Relaxed structures from a DFT study of interstitial N in SiO2 (P3221)

They can include metastable forms and reference structures, such as a clean host or a free molecule. Learned potentials proposed many of the starting structures, and made any amorphous part.

A periodic cell (NO96Si48, charge +1), relaxed in HSE06:
145
Lattice="-12.2981 4.2602 0 -2.4596 -12.7805 0 7.3788 4.2602 10.8321" pbc="T T T"
Si -6.091 -2.009 0
Si -1.175 -1.982 0.004
Si -8.545 2.223 0.017
O -11.679 -4.828 0.393
O -4.635 -10.29 0.646
O -2.184 -6.022 0.609
O -7.108 -6.015 0.695
N -12.082 -5.897 0.73
O -4.641 -1.774 0.653
O -9.539 -1.697 0.692
O -12.019 2.521 0.656
O -7.097 2.469 0.666
O -9.58 -6.805 1.061
O -12.01 -2.445 1.096
O -2.228 -11.114 1.198
O -4.638 -6.739 1.164
O -7.098 -2.525 1.151
O -2.179 -2.486 1.16
O -9.568 1.748 1.167
O -4.627 1.767 1.17
Si -3.694 -10.793 1.848
Si -6.079 -6.514 1.837
Si -1.168 -6.501 1.76
Si -8.533 -2.252 1.822
Si -3.637 -2.27 1.812
Si -11.025 1.983 1.806
Si -6.08 1.992 1.822
Si -10.865 -6.65 1.963
O -11.517 -8.002 2.448
O -1.644 -7.921 2.374
O 0.74 -3.654 2.437
O -9.089 -3.638 2.443
O -6.584 -7.903 2.473
O -4.142 -3.657 2.452
O -6.577 0.614 2.48
O -1.755 0.625 2.491
O -1.117 -5.415 2.947
O -3.531 -9.649 2.959
O -10.838 -5.495 3.045
O -6.011 -5.401 2.998
O -8.426 -1.167 3.006
O -3.582 -1.167 2.99
O 1.347 -1.176 2.989
O -6.02 3.136 2.959
Si -7.532 -8.525 3.621
Si -2.569 -8.508 3.568
Si -9.955 -4.259 3.645
Si -5.062 -4.262 3.63
Si -0.18 -4.28 3.604
Si -7.503 -0.012 3.642
Si -10.011 4.198 3.648
Si -2.664 -0.029 3.653
O -8.476 -7.365 4.235
O -3.484 -7.356 4.207
O -10.976 -3.181 4.248
O 1.407 1.145 4.23
O -1.105 -3.151 4.28
O -5.984 -3.118 4.287
O -8.445 1.127 4.279
O -3.595 1.104 4.311
O -1.615 -9.131 4.706
O 0.768 -4.923 4.738
O -9.006 -4.855 4.794
O -4.125 -4.885 4.785
O -6.57 -0.616 4.807
O -1.687 -0.645 4.777
O -9.058 3.614 4.797
O -4.165 3.622 4.79
Si -8.513 -6.26 5.418
Si -3.588 -6.271 5.397
Si 1.281 -6.296 5.392
Si -6.057 -2 5.445
Si -1.15 -2.016 5.425
Si -8.518 2.238 5.442
Si -3.634 2.25 5.447
Si 1.339 2.277 5.386
O -7.048 -6.039 6.035
O -9.534 -1.828 5.976
O 0.321 -1.777 6.037
O -2.163 2.498 6.048
O 2.792 2.504 6.034
O -2.147 -6.027 6.064
O -4.606 -1.757 6.099
O -7.068 2.499 6.087
O -4.598 -6.818 6.532
O 0.319 1.802 6.533
O 0.308 -6.765 6.587
O -7.07 -2.486 6.607
O -2.135 -2.478 6.616
O 2.777 -2.513 6.601
O -4.613 1.772 6.635
O -7.061 6.028 6.575
Si -6.044 -6.556 7.183
Si -1.148 -6.521 7.229
Si -8.557 -2.26 7.179
Si 1.312 -2.26 7.217
Si -1.132 2.018 7.19
Si 3.777 2.008 7.213
Si -3.587 -2.224 7.253
Si -6.073 2.017 7.262
O -1.605 0.612 7.822
O -4.145 4.872 7.84
O -1.667 -7.895 7.881
O 3.248 -7.878 7.882
O -4.093 -3.6 7.921
O 0.801 -3.646 7.855
O -6.6 0.64 7.916
O 3.239 0.634 7.853
O -5.941 -5.431 8.339
O 3.735 -5.341 8.285
O -1.081 -5.394 8.381
O -3.523 -1.088 8.407
O 1.367 -1.13 8.367
O -6.01 3.134 8.421
O -1.072 3.119 8.365
O 3.842 3.128 8.371
Si 2.301 -8.508 9.026
Si -5.02 -4.314 9.013
Si -0.134 -4.259 9.012
Si -7.636 0.026 8.977
Si 2.297 0.018 9.009
Si -2.549 0.059 8.997
Si -5.071 4.294 9.026
Si -0.148 4.256 9.029
O -1.054 -3.093 9.637
O -3.427 1.261 9.615
O 1.356 -7.374 9.668
O -5.996 -3.201 9.688
O 3.763 -3.101 9.66
O 1.357 1.154 9.651
O -6.005 5.44 9.659
O -1.099 5.387 9.672
O -4.123 -4.899 10.209
O 0.777 -4.874 10.192
O -6.785 -0.715 10.156
O -1.657 -0.597 10.18
O 3.218 -0.598 10.182
O 0.768 3.639 10.203
O -4.112 3.719 10.189
O 5.694 3.667 10.197
Si 1.281 -6.261 10.83
Si -6.337 -2.102 10.763
Si -1.129 -1.984 10.792
Si 3.726 -1.979 10.823
Si -3.58 2.339 10.811

A periodic cell (NO96Si48, charge -3), relaxed in HSE06:
145
Lattice="-12.2981 4.2602 0 -2.4596 -12.7805 0 7.3788 4.2602 10.8321" pbc="T T T"
Si -6.087 -10.625 0.045
Si -13.505 -6.308 0.043
Si -3.58 -6.3 0.022
Si -8.488 -6.247 0.034
Si -1.273 -2.091 0
Si -5.99 -1.969 0.059
O -12.023 -6.045 0.644
O -9.448 -1.71 0.61
O -7.131 2.606 0.568
O -4.646 -10.497 0.71
O -2.127 -6.119 0.689
O -7.072 -5.967 0.732
O -4.625 -1.572 0.74
O -12.124 2.442 0.694
O -2.325 -2.835 0.933
O -9.596 1.811 1.03
O -2.164 -11.026 1.249
O -9.542 -6.71 1.16
O -4.627 -6.73 1.167
O -7.047 -2.503 1.17
O -11.903 -2.356 1.155
O -4.715 1.789 1.172
Si -11.002 -6.496 1.797
Si -1.049 -6.442 1.833
Si -8.493 -2.248 1.801
Si -11.02 2.012 1.759
Si -6.176 2.063 1.752
Si -3.605 -10.685 1.936
Si -6.049 -6.492 1.87
Si -3.517 -2.057 1.912
O -2.464 -0.687 1.936
O -4.163 -3.647 2.243
O -6.822 0.717 2.322
O -9.087 -3.625 2.394
O -11.458 -7.89 2.457
O -6.611 -7.88 2.475
O -11.396 0.632 2.495
O -3.496 -9.211 2.607
O -1.362 -7.81 2.602
O -10.949 -5.363 2.942
O 1.419 -1.127 2.907
O -6.086 3.168 2.923
O -1.025 -5.294 2.953
O -8.455 -1.168 2.991
O -5.933 -5.422 3.055
O -1.513 1.143 3.119
Si -4.958 -4.191 3.507
N -3.928 -1.412 3.516
Si -2.665 -0.106 3.486
Si -7.563 -8.534 3.606
Si -2.518 -8.399 3.555
Si -9.99 -4.235 3.584
Si -7.513 -0.004 3.593
Si -9.942 4.234 3.587
Si -0.054 -4.221 3.652
O -3.395 -7.254 4.248
O -5.868 -3.069 4.218
O -3.699 1.055 4.197
O -8.51 -7.407 4.258
O -10.899 -3.108 4.271
O -0.981 -3.108 4.318
O 1.431 1.092 4.255
O -8.467 1.049 4.355
Si -5.178 -1.636 4.603
O -6.391 -0.537 4.583
O -1.78 -9.235 4.717
O -9.051 -4.898 4.703
O -3.971 -4.77 4.68
O -9.01 3.58 4.726
O 0.874 -4.882 4.789
O -1.699 -0.632 4.768
O -4.2 3.575 4.751
Si -3.673 2.152 5.336
Si -8.566 -6.26 5.392
Si -3.536 -6.129 5.388
Si -1.19 -1.965 5.441
Si 1.259 2.212 5.385
Si 1.415 -6.253 5.452
Si -8.534 2.222 5.45
O -7.111 -6.057 6.016
O -2.221 2.439 6
O -2.116 -5.937 6.128
O -9.429 -1.795 6.057
O -4.569 -1.524 6.102
O -7.092 2.485 6.106
O 2.694 2.508 6.054
O 0.254 -1.718 6.151
O -4.608 -6.645 6.482
O 0.26 1.707 6.539
O -7.139 6.06 6.543
O 0.345 -6.726 6.579
O -2.176 -2.515 6.605
O 2.727 -2.445 6.61
O -4.636 1.706 6.567
O -6.96 -2.689 6.886
Si -6.065 -6.497 7.149
Si -1.097 -6.496 7.242
Si -3.652 -2.197 7.198
Si -6.067 1.955 7.242
Si -1.201 1.989 7.153
Si 3.705 1.999 7.206
Si -8.408 -2.359 7.253
Si 1.278 -2.226 7.273
O -1.633 -7.893 7.844
O 3.028 -7.895 7.841
O -4.213 -3.575 7.808
O 3.213 0.585 7.809
O -4.056 4.861 7.767
O 0.81 -3.626 7.915
O -6.631 0.621 7.922
O -1.685 0.634 7.871
O -6.034 -5.422 8.339
O -1.087 3.154 8.27
O -1.015 -5.419 8.442
O 3.736 -5.428 8.415
O -3.513 -1.164 8.447
O -5.922 3.101 8.37
O 3.723 3.065 8.399
O 1.367 -1.13 8.457
Si -5.151 -4.221 8.937
Si 2.228 -8.573 9.03
Si -7.576 -0.08 9.033
Si -2.58 -0.012 9.04
Si -0.13 4.242 8.977
Si -4.984 4.274 8.954
Si -0.068 -4.291 9.09
Si 2.369 -0.013 9.054
O -5.901 5.407 9.583
O -1.056 5.395 9.616
O 1.26 -7.491 9.738
O 3.827 -3.191 9.735
O -3.492 1.127 9.718
O -6.067 -3.198 9.759
O -0.991 -3.157 9.768
O 1.505 1.134 9.759
O -4.14 -4.868 10.037
O 3.362 -0.682 10.119
O 5.675 3.541 10.098
O 0.752 3.581 10.139
O -4.005 3.67 10.093
O 0.881 -4.942 10.212
O -6.619 -0.68 10.195
O -1.599 -0.626 10.166
Si -1.184 6.56 10.726
Si -3.524 2.317 10.803

A periodic cell (NO96Si48, charge -2, net moment 1 μB), relaxed in HSE06:
145
Lattice="-12.2981 4.2602 0 -2.4596 -12.7805 0 7.3788 4.2602 10.8321" pbc="T T T"
Si -6.013 -10.59 0.047
Si -8.462 -6.262 0.045
Si -13.423 -6.22 0.016
Si -6.08 -2.064 0
Si -1.206 -2.075 0.036
Si -10.964 -1.98 0.001
Si -8.58 2.226 0.018
O -11.933 -6.001 0.601
O -2.149 -6.03 0.636
O -4.65 -1.843 0.595
O -12.022 2.444 0.649
O -4.576 -10.457 0.732
O -7.045 -5.955 0.731
O -9.522 -1.724 0.655
O -7.153 2.516 0.683
O -4.607 -6.774 1.15
O -7.111 -2.566 1.144
O -4.694 1.9 1.124
O -2.074 -10.908 1.227
O -9.503 -6.735 1.186
O -2.19 -2.612 1.157
O -11.98 -2.41 1.172
O -9.575 1.691 1.161
Si -10.974 -6.502 1.794
Si -1.141 -6.457 1.815
Si -8.529 -2.26 1.808
O -3.187 -0.337 1.844
Si -11.019 1.985 1.812
Si -6.11 2.041 1.82
Si -3.535 -10.782 1.934
Si -6.027 -6.507 1.862
Si -3.599 -2.045 1.895
O -4.214 -3.656 2.256
O -11.501 -7.881 2.428
O -6.595 -7.902 2.444
O -1.576 -7.844 2.494
O -9.104 -3.62 2.453
O 0.794 -3.637 2.509
O -6.598 0.648 2.457
O -1.297 0.743 2.849
O -3.561 -9.458 2.878
O 1.401 -1.128 2.936
O -10.946 -5.387 2.961
O -1.111 -5.343 2.973
O -8.433 -1.148 2.967
O -6.053 3.161 2.981
O -5.907 -5.463 3.069
Si -4.981 -4.192 3.53
N -3.675 -1.54 3.544
Si -2.661 -0.107 3.456
Si -7.525 -8.514 3.611
Si -2.578 -8.442 3.609
Si -10.022 -4.244 3.617
Si -7.5 -0.008 3.616
Si -9.974 4.268 3.587
Si -0.182 -4.218 3.652
O -3.546 1.177 4.095
O -8.447 -7.352 4.244
O -3.448 -7.274 4.284
O -6.015 -3.176 4.264
O -10.952 -3.11 4.275
O -1.083 -3.078 4.295
O -8.46 1.118 4.259
O 1.424 1.149 4.257
O -4.014 -4.758 4.727
O -9.031 3.63 4.732
O -1.692 -9.145 4.761
O -9.098 -4.874 4.774
O 0.738 -4.884 4.804
O -6.593 -0.631 4.783
O -1.699 -0.534 4.84
O -4.156 3.633 4.774
Si -3.613 2.193 5.302
Si -8.562 -6.251 5.41
Si 1.269 -6.256 5.442
Si -3.577 -6.134 5.414
Si -6.057 -2.03 5.386
Si -1.215 -1.917 5.419
Si -8.538 2.252 5.399
Si 1.287 2.261 5.408
O -2.19 2.468 6.021
O -7.133 -5.978 6.083
O 0.265 -1.752 6.083
O -9.584 -1.746 6.095
O -7.09 2.5 6.052
O 2.73 2.524 6.073
O -2.164 -5.935 6.167
O -4.704 -1.783 6.206
O -4.644 -6.638 6.52
O -7.132 -2.531 6.507
O 2.738 -2.488 6.546
O -4.625 1.693 6.477
O -7.12 5.998 6.542
O 0.27 -6.779 6.593
O -2.174 -2.493 6.604
O 0.28 1.762 6.562
Si -6.085 -6.457 7.203
Si -8.541 -2.268 7.215
Si 1.281 -2.267 7.203
Si -6.041 1.985 7.165
Si -1.189 1.996 7.179
Si 3.738 1.996 7.216
Si -1.156 -6.506 7.285
Si -3.614 -2.265 7.266
O -6.584 0.635 7.849
O 3.207 0.614 7.845
O -1.69 -7.895 7.893
O 3.222 -7.891 7.881
O 0.802 -3.662 7.852
O -1.676 0.634 7.886
O -4.097 4.931 7.852
O -4.082 -3.649 7.955
O -5.918 3.113 8.31
O -1.13 3.146 8.316
O 3.88 -5.408 8.374
O -6.027 -5.347 8.369
O 1.374 -1.178 8.386
O -3.524 -1.148 8.432
O 3.838 3.105 8.37
O -1.008 -5.436 8.482
Si -7.499 0.006 9.015
Si 2.292 -0.018 9.019
Si -0.179 4.232 9.026
Si -5.028 4.267 8.991
Si 2.323 -8.56 9.051
Si -0.029 -4.3 9.078
Si -5.085 -4.247 9.061
Si -2.574 -0.015 9.051
O 1.317 1.091 9.641
O 1.377 -7.447 9.715
O -6.011 -3.1 9.703
O 3.858 -3.13 9.674
O -3.506 1.104 9.735
O -5.991 5.345 9.672
O -1.097 5.39 9.673
O -0.945 -3.174 9.781
O 0.995 -4.923 10.149
O 3.255 -0.646 10.144
O -4.07 3.633 10.123
O 5.756 3.562 10.135
O -4.208 -4.914 10.235
O -1.608 -0.656 10.172
O -6.541 -0.591 10.165
O 0.71 3.563 10.179
Si 3.771 -2 10.829

A periodic cell (NO96Si48, charge -1), relaxed in HSE06:
145
Lattice="-12.2981 4.2602 0 -2.4596 -12.7805 0 7.3788 4.2602 10.8321" pbc="T T T"
Si -8.446 -6.269 0.012
Si -3.589 -6.297 0.038
Si -6.057 -1.994 0.013
Si -10.953 -1.852 0.032
N -11.81 -5.968 0.385
O -4.563 -10.35 0.62
O -6.957 -6.074 0.611
O -2.117 -6.093 0.644
O -12 2.479 0.613
O -7.084 2.471 0.637
O -4.604 -1.741 0.657
O -9.503 -1.607 0.704
O -2.065 -11.018 1.139
O -2.153 -2.512 1.135
O -4.597 1.793 1.147
O -4.541 -6.79 1.241
O -9.386 -6.736 1.249
O -7.064 -2.454 1.182
O -11.93 -2.311 1.237
O -9.542 1.742 1.153
Si -10.91 -6.477 1.731
Si -3.523 -10.778 1.78
Si -6.018 -6.533 1.828
Si -1.107 -6.478 1.844
Si -8.517 -2.19 1.828
Si -3.589 -2.234 1.806
Si -10.997 2.012 1.786
Si -6.055 2.015 1.791
O -11.557 -7.823 2.366
O -6.547 -7.895 2.497
O -1.54 -7.864 2.547
O -9.044 -3.573 2.452
O -4.118 -3.594 2.483
O 0.773 -3.596 2.486
O -6.544 0.636 2.46
O -1.575 0.652 2.496
O -3.476 -9.601 2.881
O -10.893 -5.386 2.93
O -3.481 -1.091 2.933
O 1.383 -1.096 2.908
O -5.988 3.142 2.942
O -5.982 -5.38 2.956
O -1.153 -5.318 2.972
O -8.419 -1.105 3.019
Si -9.992 4.317 3.548
Si -7.517 -8.515 3.624
Si -2.558 -8.509 3.623
Si -9.986 -4.236 3.575
Si -5.063 -4.238 3.619
Si -0.179 -4.218 3.628
Si -7.474 0.036 3.634
Si -2.564 0.041 3.617
O -8.468 -7.378 4.248
O -3.504 -7.355 4.232
O -10.953 -3.125 4.229
O 1.345 1.139 4.249
O -3.52 1.18 4.226
O -6.022 -3.116 4.261
O -1.084 -3.072 4.297
O -8.389 1.193 4.272
O -9.056 -4.861 4.742
O -9.042 3.685 4.696
O -1.762 -9.197 4.844
O -4.138 -4.873 4.776
O 0.746 -4.888 4.768
O -6.545 -0.595 4.787
O -1.695 -0.594 4.813
O -4.152 3.636 4.8
Si -3.621 -6.26 5.408
Si 1.267 -6.276 5.391
Si -8.572 -6.25 5.394
Si -6.072 -1.995 5.423
Si -3.647 2.241 5.441
Si -8.54 2.33 5.404
Si -1.18 -1.967 5.471
Si 1.179 2.178 5.477
O -9.573 -1.785 6.027
O -7.13 -6.022 6.069
O -2.192 -6.009 6.102
O -4.616 -1.798 6.056
O 0.271 -1.711 6.111
O -7.134 2.625 6.126
O -2.243 2.447 6.173
O 2.619 2.429 6.16
O -4.661 -6.792 6.517
O 0.267 -6.79 6.547
O 2.721 -2.455 6.521
O -4.727 1.711 6.509
O -7.157 6.039 6.517
O -7.106 -2.47 6.568
O -2.175 -2.502 6.613
O 0.155 1.603 6.577
Si -6.1 -6.55 7.192
Si -1.169 -6.54 7.232
Si -8.571 -2.257 7.195
Si 1.295 -2.238 7.234
Si -6.121 2.023 7.233
Si 3.719 1.979 7.24
Si -3.635 -2.263 7.256
Si -1.28 1.828 7.339
O 3.232 -7.903 7.849
O -4.152 -3.679 7.847
O -6.7 0.647 7.829
O -4.159 4.848 7.83
O -1.701 -7.921 7.856
O 0.783 -3.632 7.856
O 3.294 0.59 7.934
O -1.859 0.51 7.997
O 3.744 -5.38 8.336
O -6 -5.456 8.365
O -1.035 -5.438 8.4
O -3.655 -1.177 8.411
O 1.422 -1.163 8.424
O -1.052 3.03 8.416
O -5.961 3.081 8.44
O 3.833 3.112 8.381
Si 2.31 -8.528 9.015
Si -5.083 -4.298 9.006
Si -0.112 -4.279 9.035
Si -7.597 -0.005 8.995
Si -0.154 4.203 9.017
Si -5.064 4.278 9.038
Si 2.342 -0.025 9.083
Si -2.849 -0.088 9.345
O -6.083 -3.204 9.63
O -3.42 1.45 9.602
O -6.037 5.435 9.606
O 1.37 -7.397 9.663
O -1.054 -3.192 9.734
O 3.791 -3.135 9.69
O 1.413 1.123 9.714
O -1.084 5.349 9.672
O -6.664 -0.674 10.109
O -1.51 -0.655 10.14
O -4.146 -4.929 10.161
O 0.875 -4.89 10.159
O 0.824 3.637 10.173
O 5.702 3.649 10.184
O 3.265 -0.644 10.255
O -4.143 3.807 10.27
Si -6.035 -2.016 10.736
Si 1.348 -6.274 10.821
O -3.924 -0.444 10.784
Si 6.221 2.257 10.802
Si -1.159 6.482 10.816

A periodic cell (NO96Si48, net moment 1 μB), relaxed in HSE06:
145
Lattice="-12.2981 4.2602 0 -2.4596 -12.7805 0 7.3788 4.2602 10.8321" pbc="T T T"
Si -6.101 -10.513 0
Si -6.088 -1.996 0.004
Si -1.165 -1.974 0.007
Si -8.551 2.251 0
O -11.539 -4.878 0.289
O -7.065 -6.024 0.647
O -2.17 -6.007 0.611
O -4.654 -10.27 0.661
N -12.07 -5.988 0.711
O -4.636 -1.754 0.654
O -9.517 -1.688 0.685
O -12.016 2.528 0.668
O -7.104 2.495 0.655
O -2.248 -11.173 1.141
O -9.519 -6.751 1.142
O -11.989 -2.387 1.107
O -9.562 1.747 1.15
O -4.614 -6.745 1.176
O -7.084 -2.511 1.164
O -2.177 -2.478 1.158
O -4.645 1.764 1.156
Si -3.666 -10.805 1.815
Si -6.072 -6.514 1.816
Si -1.146 -6.487 1.76
Si -8.53 -2.251 1.824
Si -3.632 -2.26 1.81
Si -11.007 2 1.809
Si -6.092 2.009 1.811
Si -10.93 -6.584 1.884
O -1.632 -7.891 2.387
O -4.14 -3.65 2.441
O -9.076 -3.632 2.447
O 0.76 -3.637 2.446
O -11.454 -7.984 2.466
O -6.583 -7.896 2.466
O -6.597 0.63 2.467
O -1.765 0.631 2.482
O -3.489 -9.666 2.936
O -1.113 -5.392 2.946
O -6.012 -5.395 2.976
O -8.429 -1.16 3.008
O -3.58 -1.165 2.995
O 1.39 -1.16 2.986
O -6.014 3.139 2.959
O -10.849 -5.49 3.057
Si -7.53 -8.515 3.615
Si -2.551 -8.515 3.558
Si -9.967 -4.27 3.629
Si -5.06 -4.265 3.616
Si -0.169 -4.267 3.603
Si -7.505 -0.005 3.637
Si -2.662 -0.019 3.649
Si -9.96 4.224 3.632
O -3.489 -7.383 4.21
O -10.956 -3.162 4.248
O 1.427 1.143 4.235
O -8.462 -7.365 4.253
O -5.975 -3.122 4.281
O -1.092 -3.133 4.271
O -8.441 1.128 4.291
O -3.599 1.106 4.313
O -1.604 -9.129 4.709
O 0.772 -4.91 4.743
O -4.118 -4.901 4.76
O -9.005 -4.843 4.791
O -6.555 -0.615 4.786
O -1.688 -0.634 4.776
O -9.046 3.618 4.81
O -4.154 3.625 4.776
Si -3.589 -6.285 5.385
Si 1.292 -6.285 5.391
Si -8.512 -6.244 5.414
Si -6.051 -1.998 5.435
Si -1.152 -2.006 5.424
Si -3.633 2.256 5.444
Si 1.345 2.275 5.382
Si -8.521 2.24 5.454
O -7.046 -6.017 6.032
O -9.532 -1.802 5.994
O 0.312 -1.762 6.047
O -2.162 2.503 6.046
O -2.148 -6.035 6.054
O -4.603 -1.754 6.089
O -7.078 2.488 6.117
O 2.788 2.508 6.053
O -4.602 -6.814 6.524
O 0.316 1.803 6.525
O 0.312 -6.751 6.583
O -7.072 -2.48 6.588
O -2.142 -2.492 6.6
O 2.761 -2.518 6.6
O -4.615 1.784 6.63
O -7.054 6.045 6.58
Si -6.045 -6.54 7.18
Si -1.145 -6.513 7.223
Si -8.546 -2.245 7.187
Si 1.303 -2.248 7.223
Si -1.133 2.016 7.191
Si 3.785 2.017 7.22
Si -3.588 -2.219 7.252
Si -6.067 2.012 7.281
O -1.608 0.618 7.824
O -4.151 4.884 7.827
O -1.651 -7.889 7.883
O 3.251 -7.869 7.878
O -4.104 -3.592 7.914
O 0.778 -3.62 7.875
O -6.573 0.633 7.941
O 3.262 0.642 7.873
O -5.94 -5.425 8.336
O 3.761 -5.335 8.295
O -1.09 -5.382 8.371
O -3.507 -1.073 8.38
O 1.377 -1.11 8.362
O -5.997 3.138 8.432
O -1.063 3.133 8.353
O 3.848 3.14 8.375
Si 2.311 -8.497 9.028
Si -5.056 -4.273 9.015
Si -0.16 -4.244 9.026
Si -7.598 0.009 9.018
Si 2.309 0.024 9.019
Si -2.549 0.06 9.017
Si -5.055 4.3 9.028
Si -0.144 4.268 9.024
O -6.061 -3.178 9.638
O -3.395 1.307 9.587
O 1.364 -7.365 9.669
O -1.092 -3.103 9.667
O 3.784 -3.098 9.662
O 1.374 1.166 9.658
O -5.992 5.445 9.665
O -1.087 5.41 9.658
O -1.588 -0.582 10.148
O -4.152 -4.88 10.203
O 0.763 -4.872 10.19
O -6.775 -0.712 10.201
O 3.22 -0.602 10.192
O 0.765 3.646 10.203
O -4.083 3.738 10.182
O 5.697 3.669 10.196
Si -6.229 -2.089 10.803
Si -1.137 -1.971 10.817
Si 3.743 -1.984 10.828
Si -3.564 2.346 10.807

A periodic cell (NO96Si48, charge -1), relaxed in HSE06:
145
Lattice="-12.2981 4.2602 0 -2.4596 -12.7805 0 7.3788 4.2602 10.8321" pbc="T T T"
Si -8.499 -6.275 0.015
Si -10.995 -2 0.006
Si -1.17 -2.007 0.019
Si -8.562 2.273 0.046
O -11.961 -6.003 0.6
O -2.183 -6.024 0.638
O -4.587 -2.047 0.588
O -4.612 -10.396 0.716
O -7.073 -5.995 0.703
O -9.549 -1.752 0.66
O -12.011 2.514 0.653
O -7.195 2.654 0.783
O -4.747 2.001 0.999
O -7.1 -2.543 1.14
O -9.592 1.704 1.145
O -2.108 -10.955 1.18
O -9.53 -6.763 1.155
O -4.628 -6.798 1.151
O -2.137 -2.561 1.169
O -12.015 -2.466 1.162
Si -6.065 -6.553 1.834
Si -10.989 -6.509 1.782
Si -1.173 -6.495 1.805
Si -3.609 -2.397 1.832
Si -8.533 -2.265 1.803
Si -11.022 1.998 1.813
Si -6.105 2.064 1.818
Si -3.561 -10.813 1.874
O -3.798 -0.017 2.202
O -11.538 -7.877 2.422
O -6.606 -7.941 2.441
O -4.051 -3.843 2.441
O -6.633 0.649 2.376
O -1.657 -7.877 2.463
O -9.063 -3.639 2.453
O 0.748 -3.631 2.467
O -1.405 0.613 2.643
O -3.544 -9.598 2.948
O -10.926 -5.395 2.948
O -5.969 -5.49 3.041
O -1.116 -5.383 2.967
O -8.438 -1.149 2.958
O 1.397 -1.146 2.966
N -3.727 -1.282 3.079
O -5.967 3.071 3.072
Si -2.696 0.036 3.516
Si -7.505 -8.527 3.65
Si -2.591 -8.504 3.619
Si -9.997 -4.26 3.608
Si -5.021 -4.323 3.63
Si -0.189 -4.245 3.626
Si -7.49 0.001 3.572
Si -9.979 4.265 3.598
O -8.465 -7.369 4.235
O -5.967 -3.162 4.221
O -8.425 1.127 4.246
O -3.495 -7.36 4.3
O -10.929 -3.119 4.253
O -1.124 -3.119 4.272
O 1.397 1.128 4.281
O -3.429 1.257 4.334
O -6.549 -0.631 4.716
O -9.004 3.644 4.723
O -1.651 -9.148 4.762
O -9.074 -4.885 4.773
O -4.124 -4.886 4.85
O 0.756 -4.888 4.768
O -1.777 -0.601 4.781
O -4.107 3.729 4.847
Si -8.542 -6.267 5.406
Si 1.294 -6.259 5.412
Si -6.042 -2.017 5.357
Si -1.213 -1.946 5.388
Si -8.515 2.261 5.383
Si 1.306 2.256 5.425
Si -3.597 -6.266 5.477
Si -3.563 2.336 5.474
O -7.088 -6.027 6.05
O 0.274 -1.715 5.998
O -9.553 -1.756 6.06
O -4.633 -1.791 6.088
O -7.079 2.511 6.063
O 2.76 2.501 6.072
O -2.162 -6.02 6.159
O -2.15 2.644 6.19
O -7.093 -2.509 6.491
O 2.738 -2.481 6.51
O -4.625 -6.776 6.609
O 0.304 -6.773 6.575
O -2.148 -2.5 6.598
O -4.599 1.828 6.613
O 0.298 1.784 6.589
O -7.083 6.006 6.566
Si 1.275 -2.239 7.138
Si -6.09 -6.513 7.217
Si -8.517 -2.264 7.19
Si -3.605 -2.262 7.228
Si -6.066 2.029 7.221
Si 3.768 2.001 7.226
Si -1.12 -6.531 7.278
Si -1.135 2.04 7.278
O 0.748 -3.624 7.763
O -1.618 -7.921 7.914
O -9.029 -3.634 7.865
O -4.113 -3.636 7.904
O -6.578 0.641 7.852
O 3.242 0.628 7.878
O -1.673 0.651 7.885
O -4.148 4.895 7.874
O 3.883 -5.405 8.348
O 1.367 -1.154 8.327
O -6.033 -5.368 8.351
O -3.538 -1.131 8.379
O -6.032 3.141 8.391
O 3.858 3.129 8.37
O -0.998 -5.436 8.455
O -1.01 3.105 8.485
Si 2.331 -8.516 9.028
Si -5.093 -4.251 9.025
Si -0.047 -4.258 9.01
Si -7.506 0.007 9.005
Si -2.594 -0.007 9.031
Si 2.281 -0.019 9.003
Si -5.077 4.267 9.03
Si -0.062 4.248 9.102
O 1.295 1.093 9.619
O 1.394 -7.377 9.661
O -0.983 -3.158 9.721
O -6.018 -3.101 9.665
O 3.841 -3.132 9.658
O -3.53 1.113 9.71
O -5.998 5.406 9.678
O -0.971 5.406 9.746
O 1.03 -4.829 10.063
O -4.208 -4.908 10.195
O -1.646 -0.656 10.165
O 3.195 -0.658 10.168
O -6.565 -0.597 10.166
O -4.127 3.628 10.165
O 0.886 3.61 10.236
O 5.708 3.629 10.187
Si 1.352 -6.235 10.803
Si -6.057 -1.974 10.823
Si 3.744 -2.02 10.823
Si 1.319 2.172 10.826
